Relaxed structures: Fm-3m CaO(100) on Fm-3m SrSe(100)

9 cells of CaO(100) on 5 of SrSe(100), with [01-1] along [01-3]; the film is strained by −2.8% and −2.8% in the plane and +1.6% along its normal. The learned potential PET-MAD placed the film on the substrate, for up to three pairs of terminations. DFT then relaxed up to 6 Å on each side of the interface, with the rest of the substrate held and the rest of the film rigid, and the same atoms of each slab alone.

The interface (72 Ca, 72 O, 30 Se and 30 Sr atoms), relaxed in r2SCAN+rVV10:
204
Lattice="4.4203 8.8405 0 -8.8405 4.4203 0 0 0 50.4" pbc="T T F"
Se 0.001 0.004 7.318
Se -4.42 4.425 7.318
Se 0.001 4.425 7.318
Se -4.42 8.845 7.318
Se 0.001 8.845 7.318
Sr -2.209 2.214 7.4
Sr -6.629 6.634 7.4
Sr -2.209 6.634 7.4
Sr 2.212 6.634 7.4
Sr -2.209 11.054 7.4
Sr -8.835 4.425 10.437
Sr -4.415 4.425 10.437
Sr 0.005 4.425 10.437
Sr -4.415 8.845 10.437
Sr 0.005 8.845 10.437
Se -2.21 2.214 10.463
Se -6.63 6.634 10.463
Se -2.21 6.634 10.463
Se 2.211 6.634 10.463
Se -2.21 11.054 10.463
Se 0 0 13.573
Sr -2.21 2.21 13.573
Se -4.42 4.42 13.573
Se 0 4.42 13.573
Sr -6.63 6.63 13.573
Sr -2.21 6.63 13.573
Sr 2.21 6.63 13.573
Se -4.42 8.841 13.573
Se 0 8.841 13.573
Sr -2.21 11.051 13.573
Sr 0 0 16.699
Se -2.21 2.21 16.699
Sr -4.42 4.42 16.699
Sr 0 4.42 16.699
Se -6.63 6.63 16.699
Se -2.21 6.63 16.699
Se 2.21 6.63 16.699
Sr -4.42 8.841 16.699
Sr 0 8.841 16.699
Se -2.21 11.051 16.699
Sr -2.208 2.19 19.799
Se -4.431 4.412 19.777
Se -0.004 4.417 19.777
Sr -6.638 6.624 19.847
Sr -2.227 6.639 19.805
Sr 2.232 6.622 19.847
Se -0.008 8.835 19.795
Sr -2.249 11.046 19.849
Se -4.426 8.83 19.851
Se 4.41 8.838 19.854
Sr 0.005 4.336 22.785
Sr -4.444 4.481 22.786
Sr -0.017 8.842 22.829
Se -2.254 2.246 22.883
Se -2.193 6.574 22.898
Se -6.649 6.617 22.989
Se 2.139 6.607 22.982
Se -2.172 11.056 22.988
Sr -4.303 8.825 23.099
Sr 4.253 8.825 23.098
O -3.861 8.812 25.664
O 3.689 8.813 25.695
Ca -1.6 2.198 25.946
Ca -3.001 6.581 25.96
Ca -7.39 5.157 26.102
Ca -6.05 8.04 26.075
Ca 1.42 8.02 26.077
Ca -1.601 9.593 26.065
O 0.616 10.219 26.134
Ca -4.517 11.02 26.078
O 0.587 2.963 26.157
Ca -4.52 3.604 26.228
O -2.311 4.388 26.167
Ca -0.098 5.171 26.235
O -5.187 5.816 26.171
O -0.797 7.395 26.161
O 2.126 5.826 26.299
O -2.322 11.786 26.303
O -1.571 2.15 28.489
Ca 0.626 2.914 28.514
O -4.503 3.637 28.546
Ca -2.306 4.387 28.52
O -7.475 5.142 28.504
O -0.108 5.136 28.548
Ca -5.231 5.864 28.517
O -3.036 6.628 28.491
Ca -0.834 7.359 28.512
O -5.971 8.055 28.501
O 1.418 8.079 28.498
Ca -3.787 8.799 28.54
Ca 3.6 8.819 28.534
O -1.603 9.539 28.498
Ca 0.647 10.258 28.506
O -4.516 11.017 28.494
Ca 2.124 5.854 28.554
Ca -2.313 11.758 28.556
Ca -1.567 2.178 30.946
O 0.643 2.915 30.946
Ca -4.514 3.651 30.946
O -2.304 4.388 30.946
Ca -7.461 5.125 30.946
Ca -0.094 5.125 30.946
O -5.251 5.861 30.946
O 2.116 5.861 30.946
Ca -3.041 6.598 30.946
O -0.83 7.335 30.946
Ca -5.987 8.072 30.946
Ca 1.38 8.072 30.946
O -3.777 8.808 30.946
O 3.59 8.808 30.946
Ca -1.567 9.545 30.946
O 0.643 10.282 30.946
Ca -4.514 11.018 30.946
O -2.304 11.755 30.946
O -1.567 2.178 33.382
Ca 0.643 2.915 33.382
O -4.514 3.651 33.382
Ca -2.304 4.388 33.382
O -7.461 5.125 33.382
O -0.094 5.125 33.382
Ca -5.251 5.861 33.382
Ca 2.116 5.861 33.382
O -3.041 6.598 33.382
Ca -0.83 7.335 33.382
O -5.987 8.072 33.382
O 1.38 8.072 33.382
Ca -3.777 8.808 33.382
Ca 3.59 8.808 33.382
O -1.567 9.545 33.382
Ca 0.643 10.282 33.382
O -4.514 11.018 33.382
Ca -2.304 11.755 33.382
Ca -1.567 2.178 35.817
O 0.643 2.915 35.817
Ca -4.514 3.651 35.817
O -2.304 4.388 35.817
Ca -7.461 5.125 35.817
Ca -0.094 5.125 35.817
O -5.251 5.861 35.817
O 2.116 5.861 35.817
Ca -3.041 6.598 35.817
O -0.83 7.335 35.817
Ca -5.987 8.072 35.817
Ca 1.38 8.072 35.817
O -3.777 8.808 35.817
O 3.59 8.808 35.817
Ca -1.567 9.545 35.817
O 0.643 10.282 35.817
Ca -4.514 11.018 35.817
O -2.304 11.755 35.817
O -1.567 2.178 38.253
Ca 0.643 2.915 38.253
O -4.514 3.651 38.253
Ca -2.304 4.388 38.253
O -7.461 5.125 38.253
O -0.094 5.125 38.253
Ca -5.251 5.861 38.253
Ca 2.116 5.861 38.253
O -3.041 6.598 38.253
Ca -0.83 7.335 38.253
O -5.987 8.072 38.253
O 1.38 8.072 38.253
Ca -3.777 8.808 38.253
Ca 3.59 8.808 38.253
O -1.567 9.545 38.253
Ca 0.643 10.282 38.253
O -4.514 11.018 38.253
Ca -2.304 11.755 38.253
Ca -1.564 2.18 40.679
O 0.643 2.915 40.664
Ca -4.511 3.654 40.679
O -2.304 4.389 40.664
Ca -7.457 5.127 40.679
Ca -0.09 5.127 40.679
O -5.25 5.862 40.664
O 2.117 5.862 40.664
Ca -3.037 6.601 40.679
O -0.83 7.336 40.664
Ca -5.984 8.074 40.679
Ca 1.383 8.074 40.679
O -3.777 8.809 40.664
O 3.59 8.809 40.664
Ca -1.564 9.547 40.679
O 0.643 10.282 40.664
Ca -4.511 11.021 40.679
O -2.304 11.756 40.664
O -1.567 2.176 43.05
O -4.513 3.65 43.05
O -7.46 5.123 43.05
O -0.093 5.123 43.05
O -3.04 6.597 43.05
O -5.987 8.07 43.05
O 1.38 8.07 43.05
O -1.567 9.544 43.05
O -4.513 11.017 43.05
Ca 0.644 2.914 43.092
Ca -2.303 4.388 43.092
Ca -5.25 5.861 43.092
Ca 2.117 5.861 43.092
Ca -0.83 7.334 43.092
Ca -3.776 8.808 43.092
Ca 3.591 8.808 43.092
Ca 0.644 10.281 43.092
Ca -2.303 11.755 43.092

The strained slab of Fm-3m CaO(100) alone (72 Ca and 72 O atoms), relaxed in r2SCAN+rVV10:
144
Lattice="4.4203 8.8405 0 -8.8405 4.4203 0 0 0 30.24" pbc="T T F"
Ca -1.572 2.175 6.643
Ca -4.519 3.649 6.643
Ca -7.466 5.122 6.643
Ca -0.099 5.122 6.643
Ca -3.046 6.596 6.643
Ca -5.992 8.069 6.644
Ca 1.375 8.069 6.643
Ca -1.572 9.542 6.643
Ca -4.519 11.016 6.643
O 0.638 2.912 6.67
O -2.309 4.385 6.669
O -5.255 5.859 6.67
O 2.112 5.859 6.669
O -0.835 7.332 6.669
O -3.782 8.806 6.67
O 3.585 8.806 6.669
O 0.638 10.279 6.669
O -2.309 11.752 6.669
O -1.572 2.175 9.034
Ca 0.638 2.912 9.045
O -4.519 3.649 9.034
Ca -2.309 4.386 9.045
O -7.466 5.122 9.034
O -0.099 5.122 9.034
Ca -5.256 5.859 9.045
Ca 2.111 5.859 9.044
O -3.046 6.596 9.034
Ca -0.835 7.332 9.045
O -5.992 8.069 9.034
O 1.375 8.069 9.034
Ca -3.782 8.806 9.044
Ca 3.585 8.806 9.044
O -1.572 9.542 9.034
Ca 0.638 10.279 9.045
O -4.519 11.016 9.034
Ca -2.309 11.753 9.044
Ca -1.572 2.175 11.464
O 0.638 2.912 11.464
Ca -4.519 3.649 11.464
O -2.309 4.386 11.464
Ca -7.466 5.122 11.464
Ca -0.099 5.122 11.464
O -5.256 5.859 11.464
O 2.111 5.859 11.464
Ca -3.046 6.596 11.464
O -0.835 7.333 11.464
Ca -5.992 8.069 11.464
Ca 1.375 8.069 11.464
O -3.782 8.806 11.464
O 3.585 8.806 11.464
Ca -1.572 9.543 11.464
O 0.638 10.279 11.464
Ca -4.519 11.016 11.464
O -2.309 11.753 11.464
O -1.572 2.175 13.9
Ca 0.638 2.912 13.9
O -4.519 3.649 13.9
Ca -2.309 4.386 13.9
O -7.466 5.122 13.9
O -0.099 5.122 13.9
Ca -5.256 5.859 13.9
Ca 2.111 5.859 13.9
O -3.046 6.596 13.9
Ca -0.835 7.333 13.9
O -5.992 8.069 13.9
O 1.375 8.069 13.9
Ca -3.782 8.806 13.9
Ca 3.585 8.806 13.9
O -1.572 9.543 13.9
Ca 0.638 10.279 13.9
O -4.519 11.016 13.9
Ca -2.309 11.753 13.9
Ca -1.572 2.175 16.336
O 0.638 2.912 16.336
Ca -4.519 3.649 16.336
O -2.309 4.386 16.336
Ca -7.466 5.122 16.336
Ca -0.099 5.122 16.336
O -5.256 5.859 16.336
O 2.111 5.859 16.336
Ca -3.046 6.596 16.336
O -0.835 7.333 16.336
Ca -5.992 8.069 16.336
Ca 1.375 8.069 16.336
O -3.782 8.806 16.336
O 3.585 8.806 16.336
Ca -1.572 9.543 16.336
O 0.638 10.279 16.336
Ca -4.519 11.016 16.336
O -2.309 11.753 16.336
O -1.572 2.175 18.772
Ca 0.638 2.912 18.772
O -4.519 3.649 18.772
Ca -2.309 4.386 18.772
O -7.466 5.122 18.772
O -0.099 5.122 18.772
Ca -5.256 5.859 18.772
Ca 2.111 5.859 18.772
O -3.046 6.596 18.772
Ca -0.835 7.333 18.772
O -5.992 8.069 18.772
O 1.375 8.069 18.772
Ca -3.782 8.806 18.772
Ca 3.585 8.806 18.772
O -1.572 9.543 18.772
Ca 0.638 10.279 18.772
O -4.519 11.016 18.772
Ca -2.309 11.753 18.772
Ca -1.569 2.178 21.197
O 0.638 2.913 21.183
Ca -4.516 3.651 21.197
O -2.309 4.386 21.183
Ca -7.463 5.125 21.197
Ca -0.095 5.125 21.197
O -5.256 5.86 21.183
O 2.111 5.86 21.183
Ca -3.042 6.598 21.197
O -0.835 7.333 21.183
Ca -5.989 8.072 21.197
Ca 1.378 8.072 21.197
O -3.782 8.807 21.183
O 3.585 8.807 21.183
Ca -1.569 9.545 21.197
O 0.638 10.28 21.183
Ca -4.516 11.018 21.197
O -2.309 11.754 21.183
O -1.572 2.174 23.568
Ca 0.639 2.912 23.611
O -4.519 3.647 23.568
Ca -2.308 4.385 23.611
O -7.465 5.121 23.568
O -0.098 5.121 23.568
Ca -5.255 5.859 23.611
Ca 2.112 5.859 23.611
O -3.045 6.594 23.568
Ca -0.835 7.332 23.611
O -5.992 8.068 23.568
O 1.375 8.068 23.568
Ca -3.781 8.805 23.611
Ca 3.586 8.805 23.611
O -1.572 9.541 23.568
Ca 0.639 10.279 23.611
O -4.519 11.015 23.568
Ca -2.308 11.752 23.611
